Relaxed structures from a DFT study of the C vacancy at the C core of the basal 30° Shockley partial in SiC (P63mc)

They can include metastable forms and reference structures, such as a clean host or a free molecule. Learned potentials proposed many of the starting structures, and made any amorphous part.

The defect in the dipole's cell (C447Si448, charge -1, net moment 1 μB), relaxed in r2SCAN:
895
Lattice="19.1785 -20.1684 -0.681 18.2296 20.1684 0.7312 0 0 12.3107" pbc="T T T"
Si 11.726 0.072 0.029
Si 20.818 -2.199 0.128
C 15.383 -0.335 0.072
C 17.267 -17.957 0.195
Si 20.836 -17.334 0.2
C 20.899 -5.353 0.239
Si 19.106 -4.729 0.224
C 19.055 -2.835 0.152
C 24.434 -2.8 0.183
Si 15.482 -2.22 0.18
Si 26.209 -2.137 0.196
C 15.55 -15.434 0.286
C 20.885 -15.442 0.253
Si 19.112 -14.809 0.262
C 19.139 -12.913 0.291
C 24.498 -12.926 0.318
Si 15.583 -12.285 0.324
Si 20.924 -12.29 0.293
C 15.591 -10.401 0.322
C 20.932 -10.398 0.302
Si 17.368 -9.77 0.3
Si 22.714 -9.763 0.324
C 17.361 -7.878 0.281
C 22.707 -7.861 0.317
Si 15.58 -7.255 0.294
Si 20.919 -7.244 0.282
C 15.561 -5.373 0.264
Si 13.778 -4.744 0.302
Si 24.475 -4.697 0.277
C 13.732 -2.856 0.258
C 13.804 -12.901 0.363
C 10.258 -10.383 0.425
C 26.287 -10.405 0.386
Si 12.036 -9.764 0.373
C 12.034 -7.882 0.352
Si 10.258 -7.261 0.411
Si 26.286 -7.214 0.393
C 10.261 -5.387 0.415
C 26.282 -5.301 0.359
Si 10.331 -2.135 0.388
Si 28.071 -9.773 0.452
C 28.067 -7.859 0.478
Si 8.511 -4.729 0.501
Si 29.896 -4.701 0.544
C 31.673 -5.353 0.598
C 8.54 -2.825 0.559
C 29.94 -2.803 0.604
C 3.228 -2.84 0.672
Si 5.014 -2.213 0.658
Si 31.753 -2.193 0.692
C 5.094 -0.32 0.757
C 31.878 -0.298 0.839
Si 8.66 0.232 0.8
Si 3.338 0.313 0.781
Si 35.42 0.321 0.842
Si 30.141 0.345 0.911
C 3.425 2.204 0.88
C 8.831 2.125 1.027
C 30.2 2.243 1.026
Si 7.041 2.785 0.956
Si 33.737 2.846 0.963
C 7.082 4.687 1.007
Si 5.3 5.337 0.971
Si 7.11 7.856 1.044
Si 28.479 2.974 1.141
Si 10.689 5.277 1.123
Si 32.015 5.377 1.069
C 10.687 7.2 1.127
C 12.481 4.643 1.245
C 28.489 4.83 1.162
Si 26.709 5.425 1.239
C 26.708 7.303 1.231
Si 12.468 7.841 1.205
Si 28.487 7.912 1.171
C 12.463 9.746 1.216
Si 24.929 10.411 1.227
C 24.933 12.293 1.222
Si 12.473 12.918 1.249
C 24.998 2.254 1.314
Si 12.489 2.722 1.336
C 23.182 4.756 1.32
Si 16.072 5.341 1.323
Si 21.403 5.374 1.34
C 16.051 7.239 1.281
C 21.385 7.267 1.308
Si 17.826 7.872 1.303
Si 23.154 7.902 1.283
C 17.817 9.763 1.292
C 23.152 9.782 1.266
Si 14.247 10.383 1.262
Si 19.596 10.4 1.293
C 14.253 12.286 1.283
C 19.604 12.293 1.301
Si 17.828 12.914 1.31
Si 23.163 12.919 1.27
C 17.853 14.804 1.342
C 23.181 14.801 1.303
Si 16.082 15.436 1.341
Si 21.417 15.437 1.341
Si 25.074 0.354 1.435
C 14.326 2.176 1.413
C 19.705 2.215 1.424
Si 17.913 2.833 1.421
Si 23.223 2.867 1.369
C 17.864 4.723 1.355
C 16.132 17.333 1.403
Si 17.923 17.964 1.422
C 23.344 -0.296 1.523
Si 19.804 0.32 1.528
C 18 19.859 1.501
C 18.057 -0.323 1.563
Si 14.43 0.287 1.58
C 19.928 -17.959 1.725
Si 18.165 -17.329 1.742
C 16.395 -2.848 1.72
C 21.733 -2.823 1.69
Si 18.149 -2.211 1.676
Si 23.502 -2.181 1.686
C 12.656 -0.369 1.689
C 18.212 -15.439 1.795
Si 16.444 -14.804 1.824
Si 21.788 -14.813 1.802
C 21.815 -12.914 1.831
Si 18.25 -12.289 1.834
C 18.259 -10.401 1.838
Si 20.038 -9.767 1.838
C 14.696 -7.879 1.843
C 20.032 -7.872 1.823
Si 18.248 -7.252 1.813
C 18.227 -5.365 1.775
C 23.584 -5.335 1.818
Si 16.441 -4.739 1.785
Si 21.784 -4.718 1.772
C 27.208 -2.722 1.816
Si 12.841 -2.241 1.813
C 16.469 -12.912 1.853
Si 12.923 -12.27 1.912
Si 23.605 -12.294 1.854
C 12.927 -10.394 1.903
C 23.609 -10.396 1.87
Si 14.702 -9.768 1.864
Si 25.394 -9.762 1.915
C 25.389 -7.849 1.921
Si 12.914 -7.258 1.879
Si 23.599 -7.231 1.861
C 12.899 -5.376 1.861
Si 11.12 -4.739 1.94
Si 27.192 -4.656 1.904
Si 9.366 -9.762 1.971
C 9.366 -7.886 1.955
Si 7.596 -7.254 2.017
Si 28.966 -7.228 2.035
C 7.608 -5.374 2.04
C 11.086 -2.83 1.971
C 28.976 -5.32 2.052
Si 5.843 -4.739 2.11
Si 7.658 -2.236 2.146
Si 29.052 -2.16 2.145
Si 32.582 -4.725 2.161
C 5.875 -2.852 2.176
C 32.631 -2.827 2.229
Si 2.353 -2.206 2.222
Si 34.431 -2.202 2.269
C 7.725 -0.353 2.307
C 2.422 -0.311 2.299
Si 0.668 0.319 2.32
Si 5.98 0.298 2.324
Si 27.635 0.552 2.347
C 34.518 -0.306 2.369
Si 32.76 0.329 2.404
Si 4.334 2.826 2.441
C 29.273 -0.293 2.456
C 6.106 2.185 2.463
C 32.842 2.22 2.497
C 4.386 4.718 2.495
Si 9.772 2.726 2.638
Si 31.091 2.863 2.566
C 9.785 4.645 2.637
C 31.123 4.752 2.614
Si 7.996 5.306 2.568
C 8.005 7.22 2.589
C 27.619 2.371 2.704
Si 29.369 5.422 2.693
C 29.375 7.299 2.702
Si 9.791 7.841 2.655
C 9.787 9.75 2.681
Si 11.569 10.386 2.746
Si 25.851 2.921 2.823
C 25.827 4.794 2.796
Si 13.384 5.304 2.788
Si 24.053 5.401 2.843
C 13.37 7.215 2.755
C 18.721 7.254 2.848
C 24.043 7.286 2.82
Si 15.15 7.855 2.808
Si 20.493 7.886 2.845
Si 25.818 7.911 2.776
C 15.142 9.752 2.806
C 20.487 9.772 2.829
C 25.817 9.785 2.757
Si 16.924 10.39 2.829
Si 22.263 10.408 2.809
C 11.57 12.296 2.773
C 16.931 12.288 2.844
C 22.27 12.296 2.811
Si 15.153 12.911 2.832
Si 20.497 12.918 2.84
C 11.595 2.12 2.897
C 22.357 2.231 2.927
Si 15.228 2.812 2.939
Si 20.576 2.848 2.948
C 15.186 4.704 2.861
C 20.527 4.737 2.89
Si 18.743 5.359 2.886
C 15.178 14.805 2.864
C 20.519 14.804 2.873
Si 18.752 15.436 2.891
C 18.796 17.331 2.95
C 26.055 -0.246 2.989
Si 22.447 0.336 3.042
C 17.034 2.202 2.968
C 15.403 -0.339 3.114
C 20.702 -0.311 3.085
Si 17.146 0.306 3.077
C 19.055 -2.835 3.23
Si 15.498 -2.225 3.249
Si 20.816 -2.199 3.207
C 17.266 -17.956 3.271
Si 20.829 -17.331 3.278
C 20.882 -15.44 3.331
Si 19.11 -14.808 3.34
C 15.569 -5.38 3.34
C 20.899 -5.354 3.318
Si 19.107 -4.729 3.302
C 13.759 -2.877 3.329
C 24.45 -2.787 3.259
Si 26.237 -2.117 3.279
Si 11.771 0.238 3.279
C 15.55 -15.433 3.363
C 13.805 -12.902 3.44
C 19.138 -12.912 3.369
C 24.497 -12.922 3.395
Si 15.584 -12.286 3.4
Si 20.923 -12.289 3.37
C 15.593 -10.403 3.397
C 20.931 -10.398 3.38
Si 12.037 -9.77 3.449
Si 17.369 -9.772 3.377
Si 22.714 -9.764 3.402
C 12.035 -7.89 3.429
C 17.365 -7.881 3.358
C 22.707 -7.863 3.395
Si 15.585 -7.261 3.372
Si 20.919 -7.244 3.36
C 26.284 -5.3 3.434
Si 13.789 -4.761 3.379
Si 24.481 -4.69 3.354
C 10.256 -10.385 3.502
C 26.287 -10.405 3.464
Si 28.071 -9.772 3.53
Si 10.255 -7.278 3.482
Si 26.286 -7.213 3.469
C 10.252 -5.411 3.487
C 28.068 -7.858 3.555
Si 8.482 -4.777 3.589
Si 29.894 -4.702 3.627
Si 10.233 -2.31 3.603
C 31.673 -5.354 3.676
C 8.476 -2.909 3.66
C 3.217 -2.843 3.746
C 29.936 -2.805 3.695
Si 4.996 -2.215 3.735
Si 31.748 -2.188 3.776
C 5.05 -0.322 3.828
C 31.859 -0.294 3.935
Si 3.311 0.315 3.855
Si 8.572 0.263 3.897
Si 35.42 0.321 3.918
Si 30.101 0.353 4.006
C 3.416 2.206 3.959
Si 7.027 2.803 4.039
Si 33.737 2.847 4.04
Si 5.296 5.343 4.05
C 8.802 2.141 4.106
C 30.203 2.241 4.11
C 7.076 4.697 4.085
Si 32.016 5.377 4.146
Si 7.11 7.857 4.122
C 10.206 -0.506 4.17
Si 28.473 2.93 4.228
C 28.485 4.806 4.244
Si 10.696 5.29 4.202
C 10.688 7.207 4.204
Si 28.486 7.912 4.248
C 12.499 4.679 4.326
Si 26.711 5.42 4.317
C 26.708 7.299 4.308
Si 12.471 7.842 4.281
C 12.465 9.747 4.293
C 23.151 9.782 4.342
Si 14.248 10.384 4.339
Si 24.929 10.41 4.302
C 24.933 12.293 4.296
Si 12.473 12.918 4.327
Si 23.162 12.916 4.346
C 24.998 2.263 4.388
Si 12.531 2.783 4.418
Si 23.223 2.868 4.444
C 17.863 4.723 4.431
C 23.181 4.756 4.397
Si 16.071 5.341 4.399
Si 21.403 5.375 4.417
C 16.05 7.24 4.358
C 21.384 7.267 4.385
Si 17.825 7.873 4.38
Si 23.154 7.902 4.36
C 17.818 9.763 4.37
Si 19.597 10.399 4.37
C 14.253 12.287 4.361
C 19.604 12.293 4.379
Si 17.828 12.914 4.388
C 17.853 14.804 4.42
C 23.177 14.797 4.377
Si 16.082 15.436 4.419
Si 21.412 15.435 4.417
Si 25.113 0.371 4.496
C 14.356 2.185 4.487
C 19.705 2.216 4.501
Si 17.913 2.832 4.497
C 16.132 17.332 4.48
Si 17.922 17.964 4.499
C 18.051 -0.321 4.641
C 23.364 -0.288 4.584
Si 14.535 0.289 4.644
Si 19.8 0.32 4.606
C 17.998 19.859 4.578
C 12.845 -0.376 4.726
C 19.924 -17.958 4.804
Si 18.162 -17.328 4.82
Si 21.786 -4.716 4.849
C 16.398 -2.847 4.798
C 21.736 -2.82 4.765
Si 18.15 -2.21 4.755
Si 23.507 -2.173 4.759
C 18.211 -15.438 4.873
Si 16.443 -14.804 4.903
Si 21.786 -14.81 4.88
C 16.468 -12.912 4.932
C 21.814 -12.912 4.909
Si 18.25 -12.289 4.912
Si 23.605 -12.294 4.932
C 18.259 -10.402 4.916
C 23.609 -10.396 4.949
Si 14.708 -9.776 4.942
Si 20.038 -9.768 4.916
C 14.708 -7.895 4.921
C 20.032 -7.872 4.901
Si 18.249 -7.253 4.891
Si 23.599 -7.231 4.937
C 12.932 -5.423 4.937
C 18.229 -5.366 4.853
C 23.585 -5.335 4.892
Si 16.443 -4.739 4.863
C 27.199 -2.732 4.897
Si 12.88 -2.267 4.87
Si 12.923 -12.272 4.989
C 12.929 -10.396 4.981
Si 25.394 -9.762 4.993
C 9.366 -7.89 5.035
C 25.389 -7.848 4.998
Si 12.932 -7.286 4.957
Si 11.158 -4.835 5.013
Si 27.19 -4.659 4.982
C 11.173 -3.009 5.016
Si 9.366 -9.766 5.05
Si 7.591 -7.269 5.101
Si 28.966 -7.229 5.113
C 7.594 -5.398 5.128
C 28.974 -5.324 5.131
Si 5.832 -4.749 5.189
Si 32.584 -4.726 5.238
Si 7.607 -2.242 5.219
Si 29.023 -2.148 5.224
C 5.843 -2.864 5.255
C 32.637 -2.83 5.305
Si 2.349 -2.207 5.302
Si 34.434 -2.202 5.346
C 7.608 -0.355 5.348
C 2.414 -0.311 5.382
C 34.526 -0.307 5.445
Si 0.662 0.319 5.401
Si 5.92 0.302 5.397
C 29.161 -0.262 5.517
Si 32.773 0.331 5.473
C 6.091 2.19 5.54
Si 4.327 2.832 5.52
C 32.846 2.221 5.575
Si 31.095 2.865 5.641
C 4.383 4.722 5.572
Si 8.001 5.306 5.644
Si 9.795 2.728 5.701
C 9.794 4.648 5.71
C 31.125 4.753 5.691
C 8.007 7.22 5.667
Si 9.792 7.844 5.734
C 27.59 2.374 5.778
Si 29.37 5.424 5.762
C 13.373 7.225 5.837
C 29.376 7.3 5.776
C 9.787 9.752 5.759
C 25.815 9.784 5.834
Si 11.57 10.385 5.824
C 10.246 -0.519 5.922
C 11.64 2.148 5.949
Si 25.836 2.931 5.898
C 15.189 4.709 5.942
C 25.821 4.801 5.876
Si 13.392 5.321 5.875
Si 24.05 5.404 5.921
C 18.72 7.254 5.926
C 24.041 7.288 5.897
Si 15.152 7.859 5.887
Si 20.492 7.885 5.923
Si 25.816 7.91 5.852
C 15.144 9.755 5.884
C 20.486 9.772 5.907
Si 16.925 10.391 5.907
Si 22.263 10.407 5.887
C 11.57 12.296 5.851
C 16.933 12.289 5.922
C 22.27 12.295 5.89
Si 15.154 12.911 5.91
Si 20.498 12.917 5.919
C 15.18 14.804 5.942
C 25.948 -0.284 6.045
C 17.041 2.205 6.049
C 22.36 2.231 6.005
Si 15.237 2.817 6.021
Si 20.576 2.847 6.026
C 20.527 4.736 5.968
Si 18.742 5.358 5.964
C 20.518 14.803 5.952
Si 18.751 15.436 5.969
C 18.794 17.33 6.029
Si 22.457 0.337 6.111
Si 27.59 0.556 6.141
C 15.42 -0.334 6.215
C 20.709 -0.31 6.161
Si 11.881 0.254 6.187
Si 17.156 0.309 6.17
C 19.057 -2.834 6.308
C 24.433 -2.8 6.338
Si 15.503 -2.222 6.332
Si 20.819 -2.199 6.284
C 17.266 -17.957 6.351
Si 20.829 -17.33 6.357
C 15.549 -15.434 6.442
C 20.881 -15.44 6.408
Si 19.11 -14.808 6.418
C 19.138 -12.912 6.447
Si 20.924 -12.289 6.449
C 17.366 -7.881 6.437
Si 15.586 -7.262 6.45
Si 20.92 -7.244 6.438
C 15.572 -5.38 6.419
C 20.9 -5.354 6.395
Si 19.108 -4.729 6.38
Si 24.474 -4.696 6.432
C 13.764 -2.874 6.408
Si 26.209 -2.137 6.351
C 13.804 -12.902 6.519
C 24.5 -12.927 6.472
Si 15.583 -12.288 6.48
C 15.593 -10.405 6.478
C 20.932 -10.398 6.458
C 26.288 -10.405 6.542
Si 12.037 -9.773 6.528
Si 17.37 -9.772 6.456
Si 22.714 -9.763 6.48
C 12.036 -7.896 6.507
C 22.707 -7.861 6.473
Si 26.286 -7.214 6.548
C 26.282 -5.3 6.514
Si 13.791 -4.761 6.456
Si 10.265 -2.323 6.5
C 10.256 -10.387 6.581
Si 28.071 -9.773 6.608
C 28.067 -7.858 6.634
Si 10.254 -7.285 6.567
C 10.252 -5.423 6.568
Si 8.486 -4.776 6.657
Si 29.896 -4.701 6.7
C 8.492 -2.901 6.705
C 31.674 -5.353 6.753
C 3.213 -2.844 6.827
C 29.94 -2.803 6.76
Si 4.991 -2.216 6.816
Si 31.754 -2.193 6.847
Si 8.671 0.23 6.815
C 5.038 -0.324 6.914
Si 3.307 0.315 6.94
C 31.879 -0.298 6.994
Si 35.419 0.321 7
C 3.413 2.207 7.037
Si 30.142 0.344 7.067
Si 7.048 2.781 7.107
Si 33.737 2.846 7.119
Si 5.302 5.336 7.126
C 8.844 2.11 7.161
C 30.201 2.243 7.181
C 7.087 4.683 7.158
Si 32.015 5.376 7.225
Si 7.112 7.857 7.2
Si 28.479 2.974 7.297
C 28.489 4.83 7.318
Si 10.697 5.29 7.282
C 10.689 7.208 7.282
Si 28.486 7.91 7.327
C 12.5 4.684 7.406
Si 26.708 5.425 7.395
C 16.05 7.241 7.438
C 26.707 7.302 7.386
Si 12.471 7.843 7.362
Si 23.153 7.901 7.439
C 12.465 9.747 7.372
C 17.818 9.763 7.448
C 23.15 9.78 7.421
Si 14.248 10.384 7.417
Si 19.597 10.399 7.448
Si 24.928 10.406 7.383
C 14.254 12.287 7.439
C 24.931 12.286 7.379
Si 12.473 12.918 7.405
Si 23.161 12.914 7.427
C 24.998 2.254 7.469
Si 12.533 2.787 7.496
Si 23.222 2.867 7.525
C 17.863 4.724 7.511
C 23.181 4.755 7.476
Si 16.071 5.343 7.481
Si 21.402 5.374 7.496
C 21.383 7.266 7.464
Si 17.825 7.873 7.459
C 19.605 12.293 7.457
Si 17.829 12.914 7.466
C 17.854 14.804 7.499
C 23.175 14.794 7.46
Si 16.082 15.436 7.497
Si 21.412 15.434 7.497
Si 25.073 0.354 7.591
C 14.352 2.187 7.565
C 19.706 2.216 7.58
Si 17.914 2.834 7.579
C 16.131 17.332 7.56
Si 17.923 17.963 7.58
C 18.06 -0.321 7.725
C 23.343 -0.296 7.679
Si 14.483 0.291 7.722
Si 19.806 0.32 7.686
C 17.998 19.859 7.662
C 21.732 -2.822 7.847
Si 18.152 -2.209 7.835
Si 23.502 -2.181 7.842
C 12.743 -0.357 7.78
C 19.928 -17.959 7.883
Si 18.165 -17.329 7.899
C 18.229 -5.365 7.931
Si 16.444 -4.739 7.941
Si 21.784 -4.718 7.928
C 16.4 -2.847 7.878
Si 12.848 -2.241 7.931
C 18.212 -15.439 7.951
Si 16.444 -14.804 7.981
Si 21.79 -14.814 7.956
C 16.469 -12.912 8.01
C 21.816 -12.915 7.986
Si 18.25 -12.289 7.991
Si 23.606 -12.296 8.009
C 18.26 -10.402 7.995
C 23.609 -10.397 8.026
Si 14.704 -9.772 8.02
Si 20.039 -9.768 7.994
C 14.701 -7.887 7.998
C 20.032 -7.872 7.979
Si 12.921 -7.27 8.033
Si 18.249 -7.252 7.969
Si 23.599 -7.231 8.016
C 12.912 -5.397 8.011
C 23.584 -5.335 7.974
C 27.208 -2.722 7.971
Si 12.923 -12.272 8.069
C 12.928 -10.396 8.061
Si 9.366 -9.766 8.13
Si 25.394 -9.763 8.071
C 9.365 -7.891 8.117
C 25.389 -7.849 8.076
Si 11.136 -4.772 8.08
Si 27.192 -4.656 8.059
C 11.115 -2.896 8.06
Si 7.593 -7.265 8.179
Si 28.966 -7.228 8.19
C 7.601 -5.394 8.203
C 28.976 -5.32 8.207
Si 5.842 -4.743 8.264
Si 32.582 -4.725 8.317
C 5.867 -2.857 8.325
Si 7.651 -2.236 8.281
Si 29.052 -2.16 8.3
C 32.632 -2.827 8.385
Si 2.353 -2.207 8.383
Si 34.431 -2.202 8.426
C 7.723 -0.354 8.365
Si 5.989 0.292 8.441
C 2.422 -0.312 8.469
C 34.518 -0.307 8.526
Si 0.669 0.318 8.484
Si 27.635 0.552 8.502
C 29.273 -0.293 8.611
Si 32.761 0.329 8.56
C 6.109 2.182 8.609
Si 4.34 2.824 8.593
C 4.388 4.717 8.648
C 32.842 2.22 8.653
Si 31.091 2.863 8.722
Si 8.003 5.302 8.72
C 8.007 7.218 8.743
Si 9.794 2.711 8.775
C 9.792 4.641 8.784
C 31.123 4.752 8.77
Si 29.368 5.422 8.849
Si 9.792 7.841 8.812
C 9.787 9.75 8.837
C 27.619 2.371 8.86
C 13.371 7.219 8.919
C 29.375 7.299 8.858
Si 25.817 7.91 8.932
C 25.816 9.784 8.914
Si 11.569 10.385 8.902
C 11.57 12.296 8.929
C 11.631 2.148 9.02
Si 25.851 2.921 8.979
C 15.186 4.706 9.023
C 20.526 4.737 9.047
C 25.827 4.794 8.952
Si 13.386 5.31 8.96
Si 18.742 5.359 9.043
Si 24.053 5.401 8.999
C 18.72 7.254 9.004
C 24.043 7.286 8.975
Si 15.15 7.857 8.967
Si 20.492 7.885 9.001
C 15.143 9.753 8.962
C 20.487 9.772 8.986
Si 16.924 10.39 8.985
Si 22.263 10.407 8.966
C 16.932 12.288 9
C 22.271 12.295 8.97
Si 15.153 12.912 8.988
Si 20.498 12.917 8.998
C 15.178 14.805 9.02
C 20.52 14.803 9.032
Si 18.752 15.436 9.048
C 26.055 -0.246 9.144
C 17.035 2.203 9.128
C 22.356 2.231 9.083
Si 15.229 2.813 9.103
Si 20.575 2.848 9.105
C 18.797 17.33 9.109
C 20.701 -0.311 9.245
Si 17.143 0.308 9.242
Si 22.445 0.336 9.199
C 15.4 -0.335 9.282
Si 11.807 0.253 9.301
C 17.267 -17.957 9.428
Si 20.837 -17.335 9.433
C 19.053 -2.834 9.389
C 24.45 -2.787 9.415
Si 15.491 -2.221 9.403
Si 20.815 -2.199 9.365
Si 26.237 -2.117 9.435
C 15.55 -15.434 9.519
C 20.886 -15.443 9.486
Si 19.112 -14.81 9.495
C 19.139 -12.914 9.525
Si 20.925 -12.29 9.526
C 20.932 -10.398 9.536
Si 17.369 -9.771 9.534
C 17.364 -7.88 9.514
Si 15.583 -7.259 9.527
Si 20.919 -7.244 9.516
C 15.567 -5.377 9.495
C 20.898 -5.354 9.474
Si 13.785 -4.754 9.528
Si 19.106 -4.728 9.459
Si 24.481 -4.69 9.51
C 13.751 -2.872 9.467
C 13.805 -12.902 9.597
C 24.498 -12.925 9.55
Si 15.584 -12.286 9.557
C 15.592 -10.402 9.555
C 26.288 -10.406 9.619
Si 12.037 -9.766 9.606
Si 22.714 -9.764 9.558
C 12.035 -7.887 9.585
C 22.706 -7.863 9.551
Si 10.258 -7.267 9.64
Si 26.286 -7.214 9.625
C 10.257 -5.398 9.641
C 26.284 -5.301 9.59
Si 10.246 -2.257 9.632
C 10.239 -0.473 9.606
C 10.257 -10.384 9.66
Si 28.071 -9.774 9.685
C 28.068 -7.859 9.71
Si 8.489 -4.762 9.734
C 31.673 -5.354 9.832
Si 29.894 -4.702 9.782
C 8.49 -2.897 9.789
C 29.936 -2.805 9.85
C 3.229 -2.84 9.905
Si 5.017 -2.215 9.89
Si 31.748 -2.188 9.932
Si 8.674 0.254 9.943
C 5.103 -0.323 9.986
Si 3.344 0.312 10.014
C 31.858 -0.294 10.091
Si 35.422 0.321 10.076
C 3.428 2.202 10.114
Si 30.101 0.353 10.162
C 8.819 2.137 10.24
Si 7.045 2.793 10.18
Si 33.738 2.846 10.196
C 7.08 4.691 10.235
Si 5.3 5.339 10.202
C 30.203 2.241 10.265
Si 32.016 5.377 10.302
Si 7.111 7.855 10.277
Si 28.473 2.93 10.384
C 28.485 4.806 10.399
Si 10.692 5.278 10.359
C 10.687 7.201 10.36
Si 12.469 7.84 10.441
Si 28.486 7.913 10.405
C 24.998 2.264 10.544
C 12.489 4.658 10.495
Si 26.711 5.42 10.473
C 16.05 7.239 10.517
C 21.384 7.267 10.541
C 26.709 7.299 10.464
Si 17.825 7.872 10.537
Si 23.154 7.902 10.516
C 12.464 9.746 10.45
C 17.817 9.763 10.526
C 23.152 9.782 10.499
Si 14.247 10.383 10.495
Si 19.596 10.399 10.526
Si 24.929 10.411 10.462
C 14.253 12.286 10.516
C 19.604 12.293 10.535
C 24.935 12.294 10.46
Si 12.472 12.918 10.482
Si 17.828 12.913 10.544
Si 23.164 12.918 10.505
C 23.182 14.8 10.538
C 14.343 2.179 10.649
Si 12.508 2.742 10.577
Si 23.223 2.868 10.6
C 17.862 4.723 10.59
C 23.182 4.756 10.553
Si 16.07 5.34 10.56
Si 21.403 5.375 10.573
C 17.854 14.804 10.577
Si 16.083 15.436 10.575
Si 21.418 15.436 10.575
C 16.133 17.332 10.637
C 23.364 -0.288 10.739
Si 25.113 0.371 10.651
C 19.702 2.215 10.659
Si 17.91 2.832 10.658
Si 17.924 17.963 10.657
C 18.001 19.859 10.739
C 18.042 -0.321 10.805
Si 14.494 0.285 10.813
Si 19.795 0.319 10.766
C 21.737 -2.82 10.921
Si 18.142 -2.21 10.913
Si 23.507 -2.173 10.914
C 12.792 -0.377 10.855
C 19.931 -17.96 10.959
Si 18.166 -17.33 10.976
C 18.213 -15.44 11.029
Si 21.791 -14.815 11.035
Si 18.246 -7.251 11.047
C 18.224 -5.364 11.009
C 23.585 -5.335 11.048
Si 16.436 -4.736 11.019
Si 21.786 -4.716 11.004
C 16.385 -2.844 10.957
Si 12.86 -2.248 11
Si 16.444 -14.805 11.058
C 16.469 -12.911 11.088
C 21.816 -12.915 11.064
Si 12.923 -12.269 11.145
Si 18.251 -12.289 11.068
Si 23.605 -12.295 11.087
C 12.928 -10.392 11.138
C 18.259 -10.401 11.072
C 23.61 -10.397 11.104
Si 14.704 -9.769 11.098
Si 20.038 -9.768 11.071
Si 25.394 -9.762 11.148
C 14.7 -7.884 11.075
C 20.03 -7.872 11.056
Si 12.922 -7.263 11.111
Si 23.599 -7.231 11.092
C 12.914 -5.39 11.091
Si 27.19 -4.659 11.137
C 27.199 -2.732 11.052
Si 9.367 -9.758 11.207
C 9.369 -7.878 11.194
C 25.389 -7.849 11.153
Si 11.137 -4.766 11.167
C 11.128 -2.911 11.151
Si 7.598 -7.253 11.26
Si 28.966 -7.229 11.268
C 7.61 -5.376 11.288
C 28.974 -5.324 11.286
Si 5.847 -4.737 11.345
Si 32.584 -4.726 11.394
C 5.878 -2.85 11.411
Si 7.66 -2.226 11.358
Si 29.023 -2.149 11.379
C 32.636 -2.83 11.461
Si 2.36 -2.206 11.457
Si 34.434 -2.202 11.502
C 2.436 -0.312 11.538
C 7.763 -0.345 11.496
Si 6.016 0.298 11.549
C 34.525 -0.307 11.6
Si 0.676 0.318 11.557
Si 32.773 0.33 11.629
C 29.161 -0.262 11.672
C 6.116 2.186 11.691
C 32.846 2.221 11.73
Si 4.343 2.823 11.672
C 4.389 4.717 11.726
Si 9.768 2.707 11.846
Si 31.095 2.865 11.796
C 31.125 4.753 11.846
Si 7.998 5.3 11.798
C 8.005 7.217 11.822
C 27.59 2.374 11.933
C 9.786 4.634 11.866
Si 29.37 5.425 11.918
C 29.376 7.301 11.932
Si 9.791 7.839 11.889
C 9.786 9.749 11.914
C 25.821 4.801 12.031
Si 13.381 5.303 12.034
C 13.37 7.214 11.995
Si 15.149 7.855 12.043
Si 25.818 7.912 12.008
C 15.142 9.752 12.04
C 25.818 9.787 11.991
Si 11.569 10.385 11.979
Si 22.264 10.408 12.043
C 11.57 12.295 12.006
C 22.271 12.297 12.046
C 11.561 2.046 12.105
Si 25.837 2.932 12.053
C 15.184 4.703 12.101
C 20.528 4.737 12.123
Si 18.743 5.359 12.12
Si 24.05 5.405 12.076
C 18.721 7.254 12.081
C 24.043 7.289 12.053
Si 20.493 7.886 12.078
C 20.487 9.772 12.063
Si 16.924 10.39 12.062
C 16.931 12.288 12.077
Si 15.153 12.911 12.065
Si 20.498 12.918 12.075
C 15.179 14.804 12.097
C 20.521 14.805 12.108
Si 18.753 15.437 12.125
C 25.949 -0.284 12.2
C 17.029 2.203 12.208
C 22.36 2.231 12.16
Si 15.222 2.81 12.18
Si 20.577 2.847 12.182
C 18.8 17.332 12.185
C 20.709 -0.311 12.316
Si 17.133 0.307 12.331
Si 22.457 0.336 12.266
Si 27.59 0.556 12.296
